Relaxed crystal structures

La3Sc5O12 (Ia-3d), relaxed in HSE06:
{"group": "Ia-3d", "cell": {"a": 13.143}, "sites": [["La", "24c", 0.125, 0, 0.25], ["Sc", "16a", 0, 0, 0], ["Sc", "24d", 0.375, 0, 0.25], ["O", "96h", 0.0266, 0.0535, 0.6505]]}
